Relaxed surfaces of Sn3Ga16Zn5Sb24 (P2)

Miller indices refer to the conventional cell with roughly a = 8.7 Å, b = 6.2 Å, c = 26.1 Å, beta = 90.1°. A slab's termination, or an adsorbate's site, needn't be the most stable one. Unless it was free, the lattice is the bulk crystal's, which may come from another functional.

A (001) slab (16 Ga, 24 Sb, 3 Sn and 5 Zn atoms), relaxed in r2SCAN with the first 24 atoms held:
48
Lattice="6.159 0 0 0 8.733 0 0 0 38.4435" pbc="T T F"
Sb 1.44 4.327 5.664
Sb 1.328 8.715 5.762
Zn 2.617 6.542 6.421
Ga 2.639 2.124 6.49
Sn 0.045 4.369 8.106
Ga 0.073 8.701 8.082
Sb 4.53 6.643 8.184
Sb 4.584 2.065 8.268
Sb 1.604 0.02 10.306
Zn 3.081 2.176 10.4
Ga 3.074 6.54 10.407
Sb 1.599 4.329 10.498
Sn 0.005 0 12.624
Sb 4.512 2.272 12.595
Ga 6.15 4.366 12.624
Sb 4.512 6.461 12.652
Sb 1.599 4.404 14.749
Ga 3.074 2.193 14.84
Zn 3.081 6.557 14.848
Sb 1.604 8.713 14.942
Sb 4.514 6.664 17.037
Ga 0.006 0.02 17.082
Sb 4.508 2.103 17.082
Sn 6.157 4.381 17.071
Sb 1.532 0.054 19.249
Zn 3.088 2.159 19.293
Ga 3.056 6.616 19.277
Sb 1.646 4.356 19.352
Ga 0.028 0.032 21.439
Sb 4.64 2.196 21.395
Ga 6.142 4.387 21.433
Sb 4.634 6.589 21.422
Sb 1.582 4.388 23.55
Sb 1.582 0.028 23.576
Ga 3.13 2.202 23.593
Ga 3.104 6.58 23.613
Zn 0.05 0.029 25.72
Sb 4.684 2.179 25.734
Ga 0.01 4.388 25.704
Sb 4.691 6.604 25.73
Sb 1.673 0.025 27.792
Sb 1.652 4.392 27.819
Ga 3.202 2.206 27.965
Ga 3.205 6.577 27.959
Ga 5.854 0.024 29.497
Ga 5.814 4.393 29.522
Sb 4.562 2.201 30.265
Sb 4.559 6.583 30.263

A (001) slab with H added as an adsorbate (16 Ga, 1 H, 24 Sb, 3 Sn and 5 Zn atoms), relaxed in r2SCAN with the first 24 atoms held:
49
Lattice="6.159 0 0 0 8.733 0 0 0 38.4435" pbc="T T F"
Sb 4.505 2.201 5.672
Sb 4.5 6.584 5.674
Ga 5.802 0.024 6.437
Ga 5.761 4.393 6.409
Ga 3.155 2.206 7.981
Ga 3.158 6.579 7.988
Sb 1.621 0.025 8.143
Sb 1.601 4.393 8.111
Zn 0.001 0.025 10.218
Sb 4.64 2.175 10.213
Ga 6.109 4.391 10.218
Sb 4.64 6.607 10.223
Sb 1.548 0.03 12.344
Ga 3.098 2.202 12.374
Sb 1.542 4.388 12.361
Ga 3.067 6.582 12.357
Ga 0.013 0.034 14.507
Sb 4.627 2.199 14.546
Ga 6.129 4.389 14.508
Sb 4.621 6.589 14.52
Sb 1.638 4.359 16.586
Sb 1.528 0.055 16.69
Zn 3.077 2.163 16.657
Ga 3.047 6.615 16.672
Ga 0 0.017 18.846
Sb 4.509 2.106 18.863
Sn 0.001 4.382 18.873
Sb 4.513 6.66 18.913
Sb 1.607 8.713 20.992
Ga 3.069 2.192 21.087
Zn 3.071 6.553 21.082
Sb 1.599 4.4 21.215
Sb 4.516 2.265 23.341
Ga 6.145 4.36 23.33
Sb 4.52 6.457 23.281
Sn 0.008 8.729 23.298
Zn 3.068 2.18 25.504
Sb 1.602 4.333 25.479
Ga 3.088 6.524 25.507
Sb 1.617 0.006 25.624
Sb 4.59 2.105 27.678
Ga 0.006 8.699 27.729
Sb 4.532 6.612 27.775
Sn 0.091 4.375 27.87
Ga 2.759 2.31 29.515
Zn 2.724 6.3 29.594
Sb 1.633 8.692 29.863
Sb 1.371 4.294 30.449
H 0.488 0.195 31.106

A (001) slab with H added as an adsorbate (16 Ga, 1 H, 24 Sb, 3 Sn and 5 Zn atoms), relaxed in r2SCAN with the first 24 atoms held:
49
Lattice="6.159 0 0 0 8.733 0 0 0 38.4435" pbc="T T F"
Sb 1.44 4.327 5.664
Sb 1.328 8.715 5.762
Zn 2.617 6.542 6.421
Ga 2.639 2.124 6.49
Sn 0.045 4.369 8.106
Ga 0.073 8.701 8.082
Sb 4.53 6.643 8.184
Sb 4.584 2.065 8.268
Sb 1.604 0.02 10.306
Zn 3.081 2.176 10.4
Ga 3.074 6.54 10.407
Sb 1.599 4.329 10.498
Sn 0.005 0 12.624
Sb 4.512 2.272 12.595
Ga 6.15 4.366 12.624
Sb 4.512 6.461 12.652
Sb 1.599 4.404 14.749
Ga 3.074 2.193 14.84
Zn 3.081 6.557 14.848
Sb 1.604 8.713 14.942
Sb 4.514 6.664 17.037
Ga 0.006 0.02 17.082
Sb 4.508 2.103 17.082
Sn 6.157 4.381 17.071
Sb 1.523 0.052 19.254
Zn 3.077 2.158 19.282
Ga 3.049 6.618 19.271
Sb 1.64 4.359 19.354
Ga 0.014 0.029 21.429
Sb 4.628 2.197 21.388
Ga 6.122 4.389 21.418
Sb 4.613 6.587 21.435
Ga 3.098 2.196 23.543
Sb 1.548 0.032 23.593
Sb 1.549 4.381 23.56
Ga 3.057 6.582 23.593
Zn 6.149 0.027 25.686
Sb 4.634 2.174 25.719
Ga 6.086 4.39 25.659
Sb 4.657 6.606 25.728
Ga 3.036 2.219 27.815
Sb 1.575 4.439 27.828
Sb 1.618 8.713 27.814
Ga 3.2 6.568 27.92
Ga 5.872 4.609 29.619
Ga 5.93 8.543 29.599
Sb 4.761 2.204 29.895
Sb 4.382 6.593 30.399
H 3.772 2.193 31.282

A (001) slab with O added as an adsorbate (16 Ga, 1 O, 24 Sb, 3 Sn and 5 Zn atoms), relaxed in r2SCAN with the first 24 atoms held:
49
Lattice="6.159 0 0 0 8.733 0 0 0 38.4435" pbc="T T F"
Sb 4.505 2.201 5.672
Sb 4.5 6.584 5.674
Ga 5.802 0.024 6.437
Ga 5.761 4.393 6.409
Ga 3.155 2.206 7.981
Ga 3.158 6.579 7.988
Sb 1.621 0.025 8.143
Sb 1.601 4.393 8.111
Zn 0.001 0.025 10.218
Sb 4.64 2.175 10.213
Ga 6.109 4.391 10.218
Sb 4.64 6.607 10.223
Sb 1.548 0.03 12.344
Ga 3.098 2.202 12.374
Sb 1.542 4.388 12.361
Ga 3.067 6.582 12.357
Ga 0.013 0.034 14.507
Sb 4.627 2.199 14.546
Ga 6.129 4.389 14.508
Sb 4.621 6.589 14.52
Sb 1.638 4.359 16.586
Sb 1.528 0.055 16.69
Zn 3.077 2.163 16.657
Ga 3.047 6.615 16.672
Sb 4.517 2.108 18.843
Ga 0.008 0.018 18.863
Sn 0.006 4.389 18.884
Sb 4.509 6.666 18.91
Sb 1.596 8.723 21.008
Ga 3.077 2.199 21.07
Zn 3.078 6.566 21.103
Sb 1.601 4.408 21.211
Sn 0.003 0.012 23.339
Sb 4.506 2.292 23.303
Sb 4.524 6.462 23.285
Ga 0.005 4.376 23.359
Zn 3.03 2.21 25.454
Sb 1.556 4.367 25.533
Ga 3.117 6.523 25.541
Sb 1.639 8.727 25.628
Sb 4.664 2.067 27.481
Sb 4.463 6.679 27.833
Ga 0.084 8.695 27.8
Sn 0.023 4.422 27.961
Ga 2.959 1.933 29.436
Zn 2.462 6.851 29.546
Sb 1.156 0.258 30.206
O 3.044 3.565 30.2
Sb 1.404 4.626 30.478

A (001) slab with O added as an adsorbate (16 Ga, 1 O, 24 Sb, 3 Sn and 5 Zn atoms), relaxed in r2SCAN with the first 24 atoms held:
49
Lattice="6.159 0 0 0 8.733 0 0 0 38.4435" pbc="T T F"
Sb 1.44 4.327 5.664
Sb 1.328 8.715 5.762
Zn 2.617 6.542 6.421
Ga 2.639 2.124 6.49
Sn 0.045 4.369 8.106
Ga 0.073 8.701 8.082
Sb 4.53 6.643 8.184
Sb 4.584 2.065 8.268
Sb 1.604 0.02 10.306
Zn 3.081 2.176 10.4
Ga 3.074 6.54 10.407
Sb 1.599 4.329 10.498
Sn 0.005 0 12.624
Sb 4.512 2.272 12.595
Ga 6.15 4.366 12.624
Sb 4.512 6.461 12.652
Sb 1.599 4.404 14.749
Ga 3.074 2.193 14.84
Zn 3.081 6.557 14.848
Sb 1.604 8.713 14.942
Sb 4.514 6.664 17.037
Ga 0.006 0.02 17.082
Sb 4.508 2.103 17.082
Sn 6.157 4.381 17.071
Sb 1.519 0.051 19.259
Zn 3.077 2.159 19.286
Ga 3.05 6.617 19.272
Sb 1.633 4.359 19.357
Ga 0.01 0.032 21.439
Sb 4.613 2.193 21.403
Ga 6.115 4.388 21.425
Sb 4.607 6.592 21.432
Sb 1.552 4.388 23.542
Sb 1.508 0.03 23.628
Ga 3.085 2.186 23.576
Ga 3.056 6.597 23.597
Zn 6.092 0.028 25.744
Sb 4.609 2.212 25.747
Ga 6.13 4.389 25.667
Sb 4.613 6.572 25.742
Sb 1.684 0.026 27.725
Sb 1.466 4.392 27.848
Ga 3.129 2.273 27.942
Ga 3.13 6.512 27.939
O 0.971 0.03 29.556
Ga 5.636 4.393 29.597
Ga 5.375 0.026 29.93
Sb 4.171 2.332 30.38
Sb 4.17 6.454 30.378

A (001) slab (16 Ga, 24 Sb, 3 Sn and 5 Zn atoms), relaxed in r2SCAN with the first 24 atoms held:
48
Lattice="6.159 0 0 0 8.733 0 0 0 38.4435" pbc="T T F"
Sb 4.505 2.201 5.672
Sb 4.5 6.584 5.674
Ga 5.802 0.024 6.437
Ga 5.761 4.393 6.409
Ga 3.155 2.206 7.981
Ga 3.158 6.579 7.988
Sb 1.621 0.025 8.143
Sb 1.601 4.393 8.111
Zn 0.001 0.025 10.218
Sb 4.64 2.175 10.213
Ga 6.109 4.391 10.218
Sb 4.64 6.607 10.223
Sb 1.548 0.03 12.344
Ga 3.098 2.202 12.374
Sb 1.542 4.388 12.361
Ga 3.067 6.582 12.357
Ga 0.013 0.034 14.507
Sb 4.627 2.199 14.546
Ga 6.129 4.389 14.508
Sb 4.621 6.589 14.52
Sb 1.638 4.359 16.586
Sb 1.528 0.055 16.69
Zn 3.077 2.163 16.657
Ga 3.047 6.615 16.672
Ga 0.005 0.014 18.862
Sb 4.508 2.099 18.855
Sn 0.001 4.376 18.877
Sb 4.512 6.657 18.905
Sb 1.601 8.709 21
Ga 3.073 2.186 21.095
Zn 3.075 6.55 21.092
Sb 1.595 4.395 21.202
Sb 4.517 2.265 23.327
Ga 0 4.361 23.348
Sb 4.522 6.453 23.271
Sn 0.012 8.725 23.333
Zn 3.079 2.17 25.514
Sb 1.599 4.331 25.476
Ga 3.1 6.532 25.523
Sb 1.612 0.003 25.646
Sb 4.584 2.061 27.654
Sb 4.531 6.639 27.762
Sn 0.044 4.366 27.859
Ga 0.075 8.699 27.862
Ga 2.645 2.121 29.438
Zn 2.614 6.534 29.514
Sb 1.334 8.716 30.181
Sb 1.447 4.317 30.292
